Relaxed structures: P213 RhSi(100) on Pnma GeSe(100)

4 cells of RhSi(100) on 5 of GeSe(100), with [010] along [001]; the film is strained by +1.2% and −2.3% in the plane and +1.1% along its normal. The learned potential PET-MAD placed the film on the substrate, for up to three pairs of terminations. DFT then relaxed up to 6 Å on each side of the interface, with the rest of the substrate held and the rest of the film rigid, and the same atoms of each slab alone.

The interface (50 Ge, 40 Rh, 50 Se and 40 Si atoms), relaxed in r2SCAN+rVV10:
180
Lattice="0 4.5711 0 -18.9272 0 0 0 0 50.4" pbc="T T F"
Ge -16.094 2.819 6.536
Ge -12.308 2.819 6.536
Ge -8.523 2.819 6.536
Ge -4.737 2.819 6.536
Ge -0.952 2.819 6.536
Se -17.984 4.536 6.748
Se -14.198 4.536 6.748
Se -10.413 4.536 6.748
Se -6.628 4.536 6.748
Se -2.842 4.536 6.748
Se -16.09 2.262 9.009
Se -12.305 2.262 9.009
Se -8.519 2.262 9.009
Se -4.734 2.262 9.009
Se -0.948 2.262 9.009
Ge -17.983 0.552 9.225
Ge -14.198 0.552 9.225
Ge -10.412 0.552 9.225
Ge -6.627 0.552 9.225
Ge -2.841 0.552 9.225
Ge -16.088 4.04 12.052
Ge -12.303 4.04 12.052
Ge -8.517 4.04 12.052
Ge -4.732 4.04 12.052
Ge -0.946 4.04 12.052
Se -17.981 2.337 12.32
Se -14.195 2.337 12.32
Se -10.41 2.337 12.32
Se -6.625 2.337 12.32
Se -2.839 2.337 12.32
Se -16.088 0.052 14.548
Se -12.303 0.052 14.548
Se -8.517 0.052 14.548
Se -4.732 0.052 14.548
Se -0.946 0.052 14.548
Ge -17.981 1.754 14.816
Ge -14.195 1.754 14.816
Ge -10.41 1.754 14.816
Ge -6.625 1.754 14.816
Ge -2.839 1.754 14.816
Ge -16.088 2.817 17.504
Ge -12.303 2.817 17.504
Ge -8.517 2.817 17.504
Ge -4.732 2.817 17.504
Ge -0.946 2.817 17.504
Se -17.981 4.519 17.772
Se -14.195 4.519 17.772
Se -10.41 4.519 17.772
Se -6.625 4.519 17.772
Se -2.839 4.519 17.772
Se -16.088 2.234 20.001
Se -12.303 2.234 20.001
Se -8.517 2.234 20.001
Se -4.732 2.234 20.001
Se -0.946 2.234 20.001
Ge -17.981 0.531 20.268
Ge -14.195 0.531 20.268
Ge -10.41 0.531 20.268
Ge -6.625 0.531 20.268
Ge -2.839 0.531 20.268
Ge -16.088 4.04 22.956
Ge -12.303 4.04 22.956
Ge -8.517 4.04 22.956
Ge -4.732 4.04 22.956
Ge -0.946 4.04 22.956
Se -17.981 2.337 23.224
Se -14.195 2.337 23.224
Se -10.41 2.337 23.224
Se -6.625 2.337 23.224
Se -2.839 2.337 23.224
Se -16.088 0.052 25.453
Se -12.303 0.052 25.453
Se -8.517 0.052 25.453
Se -4.732 0.052 25.453
Se -0.946 0.052 25.453
Ge -17.981 1.754 25.72
Ge -14.195 1.754 25.72
Ge -10.41 1.754 25.72
Ge -6.625 1.754 25.72
Ge -2.839 1.754 25.72
Ge -4.737 2.79 28.233
Ge -8.489 2.805 28.287
Ge -1.011 2.707 28.543
Se -6.613 4.476 28.545
Ge -16.067 2.722 28.608
Ge -12.198 2.75 28.563
Se -2.852 4.424 28.798
Se -10.363 4.454 28.821
Se -18.005 4.383 28.945
Se -14.149 4.396 28.934
Se -4.848 2.212 30.707
Se -8.367 2.187 30.793
Se -1.102 2.166 31.031
Ge -6.585 0.395 31.095
Se -16.061 2.137 31.072
Se -12.119 2.117 31.064
Ge -3.095 0.557 31.308
Ge -14.079 0.497 31.4
Ge -10.108 0.484 31.378
Ge -18.079 0.551 31.378
Rh -4.034 0.13 33.613
Rh -18.343 0.09 33.738
Rh -9.048 0.099 33.707
Rh -13.722 0.071 33.774
Si -12.857 2.393 33.846
Si -8.177 2.425 33.804
Si -17.538 2.407 33.913
Si -3.332 2.442 33.895
Si -6.6 0.06 34.234
Si -16.047 0.019 34.526
Si -11.372 0.027 34.497
Si -1.803 0.033 34.515
Rh -5.733 2.383 34.555
Rh -15.216 2.335 34.711
Rh -0.982 2.341 34.688
Rh -10.512 2.358 34.685
Rh -8.089 1.426 36.02
Rh -17.582 1.411 36.106
Rh -12.845 1.415 36.092
Rh -3.413 1.429 36.062
Si -18.484 3.734 36.124
Si -13.743 3.728 36.121
Si -9.003 3.751 36.066
Si -4.327 3.757 36.06
Si -10.487 1.446 36.932
Si -5.778 1.455 36.884
Si -15.23 1.435 36.96
Si -1.052 1.436 36.952
Rh -16.149 3.714 37.009
Rh -11.403 3.724 37.002
Rh -6.667 3.724 36.967
Rh -1.971 3.716 36.977
Rh -18.506 0.007 38.426
Rh -13.762 0.008 38.425
Rh -9.019 0.019 38.401
Rh -4.306 0.018 38.412
Si -12.86 2.283 38.448
Si -8.125 2.289 38.422
Si -3.416 2.29 38.443
Si -17.603 2.283 38.457
Si -16.113 0.002 39.289
Si -11.381 0.002 39.289
Si -6.649 0.002 39.289
Si -1.917 0.002 39.289
Rh -15.214 2.292 39.318
Rh -10.482 2.292 39.318
Rh -5.75 2.292 39.318
Rh -1.018 2.292 39.318
Rh -17.588 1.432 40.739
Rh -12.857 1.432 40.739
Rh -8.125 1.432 40.739
Rh -3.393 1.432 40.739
Si -18.477 3.72 40.791
Si -13.745 3.72 40.791
Si -9.014 3.72 40.791
Si -4.282 3.72 40.791
Si -15.231 1.431 41.643
Si -10.5 1.431 41.643
Si -5.768 1.431 41.643
Si -1.036 1.431 41.643
Rh -16.122 3.724 41.602
Rh -11.39 3.724 41.602
Rh -6.658 3.724 41.602
Rh -1.926 3.724 41.602
Rh -18.452 0.001 43.067
Rh -13.72 0.001 43.067
Rh -8.989 0.001 43.067
Rh -4.257 0.001 43.067
Si -17.606 2.264 43.242
Si -12.874 2.264 43.242
Si -8.142 2.264 43.242
Si -3.41 2.264 43.242
Si -16.103 0.059 43.875
Si -11.372 0.059 43.875
Si -6.64 0.059 43.875
Si -1.908 0.059 43.875
Rh -15.279 2.308 43.867
Rh -10.547 2.308 43.867
Rh -5.815 2.308 43.867
Rh -1.083 2.308 43.867

The strained slab of P213 RhSi(100) alone (40 Rh and 40 Si atoms), relaxed in r2SCAN+rVV10:
80
Lattice="0 4.5711 0 -18.9272 0 0 0 0 23.04" pbc="T T F"
Rh -18.394 0.012 6.476
Rh -13.662 0.012 6.476
Rh -8.931 0.012 6.476
Rh -4.199 0.012 6.476
Si -17.592 2.349 6.528
Si -12.86 2.349 6.528
Si -8.129 2.349 6.528
Si -3.397 2.349 6.528
Si -16.052 4.55 7.134
Si -11.321 4.55 7.134
Si -6.589 4.55 7.134
Si -1.857 4.55 7.134
Rh -15.227 2.288 7.304
Rh -10.496 2.288 7.305
Rh -5.764 2.288 7.305
Rh -1.032 2.288 7.305
Si -18.462 3.719 8.734
Si -13.73 3.719 8.734
Si -8.999 3.719 8.734
Si -4.267 3.719 8.734
Rh -17.558 1.426 8.76
Rh -12.827 1.426 8.76
Rh -8.095 1.426 8.76
Rh -3.363 1.426 8.76
Si -15.207 1.431 9.591
Si -10.475 1.431 9.591
Si -5.743 1.431 9.591
Si -1.011 1.431 9.591
Rh -16.108 3.71 9.627
Rh -11.376 3.71 9.627
Rh -6.644 3.71 9.627
Rh -1.913 3.71 9.627
Si -17.575 2.273 11.097
Si -12.844 2.273 11.097
Si -8.112 2.273 11.097
Si -3.38 2.273 11.097
Rh -18.473 4.562 11.07
Rh -13.741 4.562 11.07
Rh -9.009 4.562 11.07
Rh -4.277 4.562 11.07
Si -16.093 4.559 11.941
Si -11.361 4.559 11.941
Si -6.63 4.559 11.941
Si -1.898 4.559 11.941
Rh -15.194 2.278 11.969
Rh -10.463 2.278 11.969
Rh -5.731 2.278 11.969
Rh -0.999 2.278 11.969
Rh -17.569 1.418 13.39
Rh -12.837 1.418 13.39
Rh -8.105 1.418 13.39
Rh -3.373 1.418 13.39
Si -18.458 3.707 13.443
Si -13.726 3.707 13.443
Si -8.994 3.707 13.443
Si -4.262 3.707 13.443
Si -15.212 1.418 14.294
Si -10.48 1.418 14.294
Si -5.748 1.418 14.294
Si -1.016 1.418 14.294
Rh -16.102 3.71 14.253
Rh -11.37 3.71 14.253
Rh -6.639 3.71 14.253
Rh -1.907 3.71 14.253
Rh -18.433 4.558 15.719
Rh -13.701 4.558 15.719
Rh -8.969 4.558 15.719
Rh -4.237 4.558 15.719
Si -17.586 2.25 15.894
Si -12.854 2.25 15.894
Si -8.123 2.25 15.894
Si -3.391 2.25 15.894
Si -16.084 0.045 16.526
Si -11.352 0.045 16.526
Si -6.62 0.045 16.526
Si -1.889 0.045 16.526
Rh -15.259 2.295 16.518
Rh -10.528 2.295 16.518
Rh -5.796 2.295 16.518
Rh -1.064 2.295 16.518
